Relaxed crystal structures

AgCd8 (I4/mmm), relaxed in r2SCAN:
{"group": "I4/mmm", "cell": {"a": 9.308, "c": 4.346}, "sites": [["Ag", "2a", 0, 0, 0], ["Cd", "8h", 0.3366, 0.3366, 0], ["Cd", "8i", 0.3301, 0, 0]]}

WPd8 (I4/mmm), relaxed in r2SCAN:
{"group": "I4/mmm", "cell": {"a": 8.257, "c": 3.922}, "sites": [["W", "2a", 0, 0, 0], ["Pd", "8h", 0.3383, 0.3383, 0], ["Pd", "8i", 0.3273, 0, 0]]}

NbNi8 (I4/mmm), relaxed in r2SCAN:
{"group": "I4/mmm", "cell": {"a": 7.531, "c": 3.544}, "sites": [["Nb", "2a", 0, 0, 0], ["Ni", "8h", 0.33, 0.33, 0], ["Ni", "8i", 0.337, 0, 0]]}

NbNi8 (I4/mmm), relaxed in PBEsol:
{"group": "I4/mmm", "cell": {"a": 7.489, "c": 3.54}, "sites": [["Nb", "2a", 0, 0, 0], ["Ni", "8h", 0.3299, 0.3299, 0], ["Ni", "8i", 0.3366, 0, 0]]}

Pt8Be (I4/mmm), relaxed in r2SCAN:
{"group": "I4/mmm", "cell": {"a": 8.246, "c": 3.882}, "sites": [["Be", "2a", 0, 0, 0], ["Pt", "8h", 0.3391, 0.3391, 0], ["Pt", "8i", 0.3264, 0, 0]]}

Pt8Cu (I4/mmm), relaxed in r2SCAN:
{"group": "I4/mmm", "cell": {"a": 8.292, "c": 3.904}, "sites": [["Cu", "2a", 0, 0, 0], ["Pt", "8h", 0.3372, 0.3372, 0], ["Pt", "8i", 0.329, 0, 0]]}

RePt8 (I4/mmm), relaxed in r2SCAN:
{"group": "I4/mmm", "cell": {"a": 8.366, "c": 3.907}, "sites": [["Re", "2a", 0, 0, 0], ["Pt", "8h", 0.3392, 0.3392, 0], ["Pt", "8i", 0.3284, 0, 0]]}

MoPt8 (I4/mmm), relaxed in r2SCAN:
{"group": "I4/mmm", "cell": {"a": 8.374, "c": 3.915}, "sites": [["Mo", "2a", 0, 0, 0], ["Pt", "8h", 0.3388, 0.3388, 0], ["Pt", "8i", 0.3288, 0, 0]]}

Pt8Zn (P-3m1), relaxed in r2SCAN:
{"group": "P-3m1", "cell": {"a": 5.538, "c": 20.422}, "sites": [["Pt", "1a", 0, 0, 0], ["Pt", "3e", 0.5, 0, 0], ["Zn", "2d", "1/3", "2/3", 0.1109], ["Pt", "6i", 0.8334, 0.1666, 0.111], ["Pt", "2d", "1/3", "2/3", 0.7783], ["Pt", "6i", 0.1666, 0.8334, 0.2218], ["Zn", "2c", 0, 0, 0.3338], ["Pt", "6i", 0.5, 0.5, 0.3323], ["Pt", "2d", "1/3", "2/3", 0.443], ["Pt", "6i", 0.834, 0.166, 0.4433]]}

Pt8Zn (R-3), relaxed in r2SCAN:
{"group": "R-3", "cell": {"a": 4.818, "c": 20.27}, "sites": [["Zn", "3a", 0, 0, 0], ["Pt", "6c", 0, 0, 0.3338], ["Pt", "18f", 0.3326, 0.0018, 0.1095]]}
